Relaxed surfaces of CuGa2AsS2 (I-4m2)

Miller indices refer to the conventional cell with roughly a = 3.9 Å, c = 16.3 Å. A slab's termination, or an adsorbate's site, needn't be the most stable one. Unless it was free, the lattice is the bulk crystal's, which may come from another functional.

A (100) slab (4 As, 4 Cu, 8 Ga and 8 S atoms), relaxed in r2SCAN with the first 12 atoms held:
24
Lattice="3.8411 0 0 0 16.2388 0 0 0 19.9016" pbc="T T F"
S 0 1.27 8.991
Ga 1.921 2.609 8.991
S 0 6.849 8.991
Cu 1.921 8.119 8.991
As 0 12.179 8.991
Ga 1.921 13.63 8.991
Cu 0 0 10.911
As 1.921 4.06 10.911
Ga 0 5.51 10.911
S 1.921 9.39 10.911
Ga 0 10.728 10.911
S 1.921 14.968 10.911
As 1.921 3.869 6.837
S 1.921 9.263 6.91
S 1.921 14.79 7.099
Ga 0 10.368 7.463
Ga 0 5.063 7.564
Cu 0 15.751 7.615
Cu 1.921 7.632 12.287
Ga 1.921 13.182 12.338
Ga 1.921 2.249 12.439
S 0 6.671 12.802
S 0 1.144 12.991
As 0 11.989 13.064

A (100) slab (4 As, 4 Cu, 8 Ga and 8 S atoms), relaxed in r2SCAN with the first 12 atoms held:
24
Lattice="3.8411 0 0 0 16.2388 0 0 0 19.9016" pbc="T T F"
As 1.921 3.869 5.587
S 1.921 9.263 5.66
S 1.921 14.79 5.849
Ga 0 10.368 6.213
Ga 0 5.063 6.314
Cu 0 15.751 6.365
S 0 1.27 7.741
Ga 1.921 2.609 7.741
S 0 6.849 7.741
Cu 1.921 8.119 7.741
As 0 12.179 7.741
Ga 1.921 13.63 7.741
S 1.921 9.451 9.635
Cu 0 0.034 9.701
As 1.921 4.083 9.687
S 1.921 14.941 9.683
Ga 0 5.597 9.806
Ga 0 10.798 9.802
Cu 1.921 7.736 11.057
Ga 1.921 2.256 11.193
Ga 1.921 13.208 11.154
S 0 6.797 11.648
S 0 1.148 11.766
As 0 12.036 11.936

A (100) slab with O added as an adsorbate (8 As, 8 Cu, 16 Ga, 1 O and 16 S atoms), relaxed in r2SCAN with the first 24 atoms held:
49
Lattice="7.6822 0 0 0 16.2388 0 0 0 19.9016" pbc="T T F"
As 1.921 3.869 5.587
As 5.762 3.869 5.587
S 1.921 9.263 5.66
S 5.762 9.263 5.66
S 1.921 14.79 5.849
S 5.762 14.79 5.849
Ga 0 10.368 6.213
Ga 3.841 10.368 6.213
Ga 0 5.063 6.314
Ga 3.841 5.063 6.314
Cu 0 15.751 6.365
Cu 3.841 15.751 6.365
S 0 1.27 7.741
S 3.841 1.27 7.741
Ga 1.921 2.609 7.741
Ga 5.762 2.609 7.741
S 0 6.849 7.741
S 3.841 6.849 7.741
Cu 1.921 8.119 7.741
Cu 5.762 8.119 7.741
As 0 12.179 7.741
As 3.841 12.179 7.741
Ga 1.921 13.63 7.741
Ga 5.762 13.63 7.741
S 5.696 9.418 9.648
Cu 3.898 0 9.685
Cu 0.038 0.059 9.708
As 1.919 4.072 9.689
As 5.76 4.069 9.692
S 1.895 9.471 9.686
Ga 7.614 10.698 9.682
S 1.945 14.944 9.673
S 5.828 14.917 9.676
Ga 3.84 5.585 9.807
Ga 7.68 5.584 9.804
Ga 3.822 10.866 9.826
O 7.274 11.957 11.011
Cu 1.914 7.722 11.07
Cu 5.749 7.702 11.076
Ga 1.918 2.238 11.19
Ga 5.765 2.228 11.187
Ga 5.858 13.354 11.351
Ga 2.059 13.516 11.45
S 7.674 6.78 11.649
S 3.824 6.773 11.659
S 0.005 1.139 11.784
S 3.84 1.128 11.758
As 3.906 12.052 11.955
As 0.101 12.76 12.689

A (100) slab with O added as an adsorbate (8 As, 8 Cu, 16 Ga, 1 O and 16 S atoms), relaxed in r2SCAN with the first 24 atoms held:
49
Lattice="7.6822 0 0 0 16.2388 0 0 0 19.9016" pbc="T T F"
As 1.921 3.869 5.587
As 5.762 3.869 5.587
S 1.921 9.263 5.66
S 5.762 9.263 5.66
S 1.921 14.79 5.849
S 5.762 14.79 5.849
Ga 0 10.368 6.213
Ga 3.841 10.368 6.213
Ga 0 5.063 6.314
Ga 3.841 5.063 6.314
Cu 0 15.751 6.365
Cu 3.841 15.751 6.365
S 0 1.27 7.741
S 3.841 1.27 7.741
Ga 1.921 2.609 7.741
Ga 5.762 2.609 7.741
S 0 6.849 7.741
S 3.841 6.849 7.741
Cu 1.921 8.119 7.741
Cu 5.762 8.119 7.741
As 0 12.179 7.741
As 3.841 12.179 7.741
Ga 1.921 13.63 7.741
Ga 5.762 13.63 7.741
As 1.921 4.218 9.568
S 1.921 9.453 9.632
S 5.762 9.456 9.627
Cu 0.017 0.019 9.688
Cu 3.824 0.019 9.688
S 1.921 14.921 9.675
S 5.762 14.917 9.652
As 5.762 4.007 9.758
Ga 3.875 5.619 9.794
Ga 7.648 5.619 9.794
Ga 0 10.8 9.803
Ga 3.841 10.8 9.803
Cu 1.921 7.746 11.068
Cu 5.762 7.741 11.053
Ga 5.762 13.212 11.149
O 1.921 3.472 11.191
Ga 1.921 13.197 11.163
Ga 5.762 2.162 11.292
Ga 1.921 1.717 11.471
S 3.844 6.806 11.646
S 7.679 6.806 11.646
S 3.958 0.845 11.874
S 7.565 0.845 11.874
As 3.846 12.035 11.939
As 7.677 12.035 11.939

A (100) slab with S added as an adsorbate (8 As, 8 Cu, 16 Ga and 17 S atoms), relaxed in r2SCAN with the first 24 atoms held:
49
Lattice="7.6822 0 0 0 16.2388 0 0 0 19.9016" pbc="T T F"
As 1.921 3.869 5.587
As 5.762 3.869 5.587
S 1.921 9.263 5.66
S 5.762 9.263 5.66
S 1.921 14.79 5.849
S 5.762 14.79 5.849
Ga 0 10.368 6.213
Ga 3.841 10.368 6.213
Ga 0 5.063 6.314
Ga 3.841 5.063 6.314
Cu 0 15.751 6.365
Cu 3.841 15.751 6.365
S 0 1.27 7.741
S 3.841 1.27 7.741
Ga 1.921 2.609 7.741
Ga 5.762 2.609 7.741
S 0 6.849 7.741
S 3.841 6.849 7.741
Cu 1.921 8.119 7.741
Cu 5.762 8.119 7.741
As 0 12.179 7.741
As 3.841 12.179 7.741
Ga 1.921 13.63 7.741
Ga 5.762 13.63 7.741
S 5.722 9.447 9.618
S 1.935 9.46 9.632
S 1.907 14.965 9.646
Cu 7.663 0.055 9.7
As 1.917 4.076 9.692
As 5.758 4.074 9.691
Ga 7.668 10.736 9.733
S 5.793 14.893 9.675
Cu 3.879 16.235 9.68
Ga 3.836 5.591 9.808
Ga 7.676 5.59 9.807
Ga 3.831 10.868 9.828
Cu 1.92 7.742 11.057
Cu 5.757 7.744 11.057
Ga 1.92 2.245 11.197
Ga 5.764 2.224 11.175
Ga 1.938 13.557 11.433
Ga 5.737 13.451 11.484
S 3.838 6.798 11.645
S 7.679 6.805 11.638
S 0.003 1.136 11.776
S 3.84 1.127 11.753
S 7.343 11.37 11.928
As 3.782 12.084 11.969
As 0.012 13.443 12.911

A (100) slab with S added as an adsorbate (8 As, 8 Cu, 16 Ga and 17 S atoms), relaxed in r2SCAN with the first 24 atoms held:
49
Lattice="7.6822 0 0 0 16.2388 0 0 0 19.9016" pbc="T T F"
As 1.921 3.869 5.587
As 5.762 3.869 5.587
S 1.921 9.263 5.66
S 5.762 9.263 5.66
S 1.921 14.79 5.849
S 5.762 14.79 5.849
Ga 0 10.368 6.213
Ga 3.841 10.368 6.213
Ga 0 5.063 6.314
Ga 3.841 5.063 6.314
Cu 0 15.751 6.365
Cu 3.841 15.751 6.365
S 0 1.27 7.741
S 3.841 1.27 7.741
Ga 1.921 2.609 7.741
Ga 5.762 2.609 7.741
S 0 6.849 7.741
S 3.841 6.849 7.741
Cu 1.921 8.119 7.741
Cu 5.762 8.119 7.741
As 0 12.179 7.741
As 3.841 12.179 7.741
Ga 1.921 13.63 7.741
Ga 5.762 13.63 7.741
Cu 0 16.084 9.504
S 1.921 9.48 9.613
S 5.762 9.48 9.613
S 2.006 14.958 9.629
S 5.676 14.958 9.629
As 1.904 3.961 9.75
As 5.778 3.961 9.75
Ga 3.841 5.43 9.747
Ga 0 5.462 9.724
Ga 0 10.836 9.838
Ga 3.841 10.838 9.833
Cu 3.841 0.321 9.903
Cu 1.936 7.751 11.003
Cu 5.747 7.751 11.003
Ga 1.933 13.265 11.131
Ga 5.749 13.265 11.131
S 0 0.828 11.498
S 3.841 6.796 11.529
S 0 6.862 11.49
Ga 1.592 2.511 11.756
Ga 6.09 2.511 11.756
S 3.841 1.477 11.887
As 0 12.108 11.933
As 3.841 12.074 11.948
S 0 3.616 13.048

A (100) slab (8 As, 8 Cu, 16 Ga and 16 S atoms), relaxed in r2SCAN with the first 24 atoms held:
48
Lattice="7.6822 0 0 0 16.2388 0 0 0 19.9016" pbc="T T F"
As 1.921 3.869 5.587
As 5.762 3.869 5.587
S 1.921 9.263 5.66
S 5.762 9.263 5.66
S 1.921 14.79 5.849
S 5.762 14.79 5.849
Ga 0 10.368 6.213
Ga 3.841 10.368 6.213
Ga 0 5.063 6.314
Ga 3.841 5.063 6.314
Cu 0 15.751 6.365
Cu 3.841 15.751 6.365
S 0 1.27 7.741
S 3.841 1.27 7.741
Ga 1.921 2.609 7.741
Ga 5.762 2.609 7.741
S 0 6.849 7.741
S 3.841 6.849 7.741
Cu 1.921 8.119 7.741
Cu 5.762 8.119 7.741
As 0 12.179 7.741
As 3.841 12.179 7.741
Ga 1.921 13.63 7.741
Ga 5.762 13.63 7.741
S 1.921 9.453 9.633
S 5.762 9.453 9.633
Cu 0 0.036 9.701
Cu 3.841 0.039 9.704
As 1.92 4.081 9.687
As 5.762 4.081 9.687
S 1.921 14.944 9.681
S 5.761 14.944 9.681
Ga 0 5.596 9.805
Ga 3.841 5.595 9.804
Ga 0 10.8 9.804
Ga 3.841 10.799 9.804
Cu 1.92 7.738 11.057
Cu 5.762 7.738 11.057
Ga 1.92 2.254 11.195
Ga 5.762 2.254 11.195
Ga 1.921 13.213 11.151
Ga 5.762 13.213 11.151
S 0 6.798 11.647
S 3.841 6.797 11.645
S 0 1.148 11.769
S 3.841 1.15 11.768
As 0 12.043 11.934
As 3.841 12.042 11.935

A (100) slab (8 As, 8 Cu, 16 Ga and 16 S atoms), relaxed in HSE06+D4 with the first 24 atoms held:
48
Lattice="7.6822 0 0 0 16.2388 0 0 0 19.9016" pbc="T T F"
As 1.921 3.869 5.587
As 5.762 3.869 5.587
S 1.921 9.263 5.66
S 5.762 9.263 5.66
S 1.921 14.79 5.849
S 5.762 14.79 5.849
Ga 0 10.368 6.213
Ga 3.841 10.368 6.213
Ga 0 5.063 6.314
Ga 3.841 5.063 6.314
Cu 0 15.751 6.365
Cu 3.841 15.751 6.365
S 0 1.27 7.741
S 3.841 1.27 7.741
Ga 1.921 2.609 7.741
Ga 5.762 2.609 7.741
S 0 6.849 7.741
S 3.841 6.849 7.741
Cu 1.921 8.119 7.741
Cu 5.762 8.119 7.741
As 0 12.179 7.741
As 3.841 12.179 7.741
Ga 1.921 13.63 7.741
Ga 5.762 13.63 7.741
As 1.921 4.111 9.643
As 5.762 4.111 9.643
S 1.921 9.476 9.611
S 5.762 9.476 9.611
Cu 0 0.004 9.673
Cu 3.841 0.004 9.673
S 1.921 14.919 9.676
S 5.762 14.919 9.676
Ga 0 5.619 9.781
Ga 3.841 5.619 9.781
Ga 0 10.788 9.778
Ga 3.841 10.788 9.778
Cu 1.921 7.75 11.042
Cu 5.762 7.75 11.042
Ga 1.921 2.295 11.14
Ga 5.762 2.295 11.14
Ga 1.921 13.185 11.117
Ga 5.762 13.185 11.117
S 0 6.774 11.63
S 3.841 6.774 11.63
S 0 1.201 11.739
S 3.841 1.201 11.739
As 0 12.017 11.903
As 3.841 12.017 11.903

A (100) slab with O added as an adsorbate (8 As, 8 Cu, 16 Ga, 1 O and 16 S atoms), relaxed in HSE06+D4 with the first 24 atoms held:
49
Lattice="7.6822 0 0 0 16.2388 0 0 0 19.9016" pbc="T T F"
As 1.921 3.869 5.587
As 5.762 3.869 5.587
S 1.921 9.263 5.66
S 5.762 9.263 5.66
S 1.921 14.79 5.849
S 5.762 14.79 5.849
Ga 0 10.368 6.213
Ga 3.841 10.368 6.213
Ga 0 5.063 6.314
Ga 3.841 5.063 6.314
Cu 0 15.751 6.365
Cu 3.841 15.751 6.365
S 0 1.27 7.741
S 3.841 1.27 7.741
Ga 1.921 2.609 7.741
Ga 5.762 2.609 7.741
S 0 6.849 7.741
S 3.841 6.849 7.741
Cu 1.921 8.119 7.741
Cu 5.762 8.119 7.741
As 0 12.179 7.741
As 3.841 12.179 7.741
Ga 1.921 13.63 7.741
Ga 5.762 13.63 7.741
As 1.915 4.096 9.649
S 5.688 9.439 9.628
Cu 0.035 0.026 9.679
As 5.756 4.094 9.652
S 1.889 9.498 9.668
Ga 7.605 10.69 9.662
S 1.945 14.921 9.669
S 5.826 14.892 9.671
Cu 3.899 16.213 9.657
Ga 3.834 5.606 9.78
Ga 7.675 5.606 9.778
Ga 3.817 10.857 9.802
O 7.274 11.944 10.986
Ga 1.914 2.277 11.147
Ga 5.761 2.27 11.147
Cu 1.909 7.735 11.052
Cu 5.743 7.712 11.063
Ga 5.856 13.325 11.313
Ga 2.054 13.484 11.419
S 3.818 6.746 11.638
S 7.671 6.754 11.631
S 3.837 1.177 11.735
S -0.001 1.184 11.757
As 3.906 12.03 11.93
As 0.093 12.737 12.658

A (100) slab with O added as an adsorbate (8 As, 8 Cu, 16 Ga, 1 O and 16 S atoms), relaxed in HSE06+D4 with the first 24 atoms held:
49
Lattice="7.6822 0 0 0 16.2388 0 0 0 19.9016" pbc="T T F"
As 1.921 3.869 5.587
As 5.762 3.869 5.587
S 1.921 9.263 5.66
S 5.762 9.263 5.66
S 1.921 14.79 5.849
S 5.762 14.79 5.849
Ga 0 10.368 6.213
Ga 3.841 10.368 6.213
Ga 0 5.063 6.314
Ga 3.841 5.063 6.314
Cu 0 15.751 6.365
Cu 3.841 15.751 6.365
S 0 1.27 7.741
S 3.841 1.27 7.741
Ga 1.921 2.609 7.741
Ga 5.762 2.609 7.741
S 0 6.849 7.741
S 3.841 6.849 7.741
Cu 1.921 8.119 7.741
Cu 5.762 8.119 7.741
As 0 12.179 7.741
As 3.841 12.179 7.741
Ga 1.921 13.63 7.741
Ga 5.762 13.63 7.741
As 1.921 4.231 9.53
S 1.921 9.474 9.612
S 5.762 9.48 9.604
Cu 0.004 16.212 9.641
Cu 3.837 16.212 9.641
As 5.762 4.03 9.717
S 1.921 14.895 9.674
S 5.762 14.888 9.655
Ga 3.863 5.64 9.774
Ga 7.66 5.64 9.774
Ga 0.001 10.785 9.777
Ga 3.84 10.785 9.777
Cu 1.921 7.748 11.047
Cu 5.762 7.751 11.029
Ga 1.921 13.163 11.126
Ga 5.762 13.171 11.118
Ga 5.762 2.171 11.2
O 1.921 3.502 11.155
Ga 1.921 1.772 11.473
S 3.848 6.785 11.628
S 7.676 6.785 11.628
S 3.954 0.874 11.837
S 7.569 0.874 11.837
As 3.844 12.005 11.91
As 7.679 12.005 11.91

A (100) slab with S added as an adsorbate (8 As, 8 Cu, 16 Ga and 17 S atoms), relaxed in HSE06+D4 with the first 24 atoms held:
49
Lattice="7.6822 0 0 0 16.2388 0 0 0 19.9016" pbc="T T F"
As 1.921 3.869 5.587
As 5.762 3.869 5.587
S 1.921 9.263 5.66
S 5.762 9.263 5.66
S 1.921 14.79 5.849
S 5.762 14.79 5.849
Ga 0 10.368 6.213
Ga 3.841 10.368 6.213
Ga 0 5.063 6.314
Ga 3.841 5.063 6.314
Cu 0 15.751 6.365
Cu 3.841 15.751 6.365
S 0 1.27 7.741
S 3.841 1.27 7.741
Ga 1.921 2.609 7.741
Ga 5.762 2.609 7.741
S 0 6.849 7.741
S 3.841 6.849 7.741
Cu 1.921 8.119 7.741
Cu 5.762 8.119 7.741
As 0 12.179 7.741
As 3.841 12.179 7.741
Ga 1.921 13.63 7.741
Ga 5.762 13.63 7.741
As 1.92 4.102 9.65
As 5.761 4.101 9.65
S 1.934 9.485 9.616
S 5.724 9.471 9.599
S 1.91 14.939 9.638
Cu 7.666 0.023 9.677
Ga 7.669 10.73 9.705
S 5.796 14.863 9.669
Cu 3.882 16.207 9.655
Ga 3.84 5.618 9.781
Ga 7.68 5.615 9.779
Ga 3.834 10.854 9.8
Cu 1.917 7.746 11.041
Cu 5.755 7.744 11.039
Ga 1.918 2.277 11.14
Ga 5.764 2.281 11.146
Ga 5.743 13.411 11.439
Ga 1.934 13.519 11.395
S 3.836 6.763 11.636
S 7.677 6.768 11.628
S 3.842 1.177 11.73
S 0.001 1.183 11.752
S 7.323 11.355 11.882
As 3.784 12.057 11.935
As 0.012 13.416 12.875
